Crystal record: Rb2TlAuH6 (Fm-3m)

Rb2TlAuH6 was modelled from Rb2AgAuH6 (I4/mmm; itself a constructed crystal) by replacing Ag by Tl.

How was it computed?
Structure relaxed by PBEsol in the program VASP. Relaxed separately: the machine-learned potential PET-MAD-S 1.6 and r2SCAN (GPAW).

Computing times, on virtual CPUs of a shared Intel Xeon server
Method | k-points | One run
PBEsol (VASP) | 7×7×7 | not given
r2SCAN (GPAW) | 7×7×7 | 3.7 min on 2 CPUs
TASK (VASP) | 7×7×7 | not given
HSE06 (VASP) | 6×6×6 | not given
PET-MAD-S 1.6 | n/a | under 1 s on 1 CPU
One run is the wall time to compute the 10-atom cell from scratch, at fixed geometry with those k-points, plus any analysis of its bands, orbitals and charges, which differs between methods. HSE06 (VASP) takes its exact exchange from every second k-point along each axis.

An atom moved by 0.8 Å as the cell relaxed, so its bonds may not be those that it was built with. A machine-learned potential finds that this structure, once disturbed, distorts and gains at least 38 meV per atom. The density of states is a broadened average over interpolated bands, and can be 20% or more from the value at the Fermi level itself.

What does the calculation predict?
Property | PBEsol | PET-MAD-S 1.6 | r2SCAN
Formation energy (eV/atom) | −0.085 | −0.029 | −0.062
Volume per atom (Å³) | 14.97 | 15.03 | 15.43
Bulk modulus (GPa) | 27 | 25 | 26
Density of states at E_F (states/eV per atom) | 0.18 | n/a | 0.18
Shear modulus (GPa) | 21 | 20 | 20
Debye temperature from elasticity (K) | 239 | 237 | 239
Highest phonon at Γ (cm⁻¹) | n/a | 1210 | n/a

It has no band gap in PBEsol. It has none in HSE06 either.

What is known of its stability?
At 0 K, PBEsol in the program GPAW finds no imaginary vibration at the zone centre, though PET-MAD-S 1.6 finds it unstable, with imaginary vibration in a supercell of 80 atoms (down to 87i cm⁻¹).

Where are the atoms?
data_Rb2TlAuH6
_symmetry_space_group_name_H-M 'Fm-3m'
_symmetry_Int_Tables_number 225
_cell_length_a 8.429
_cell_length_b 8.429
_cell_length_c 8.429
_cell_angle_alpha 90
_cell_angle_beta 90
_cell_angle_gamma 90
loop_
_atom_site_label
_atom_site_fract_x
_atom_site_fract_y
_atom_site_fract_z
H1 0 0 0.2907
Rb1 0.25 0.25 0.25
Tl1 0 0 0
Au1 0 0 0.5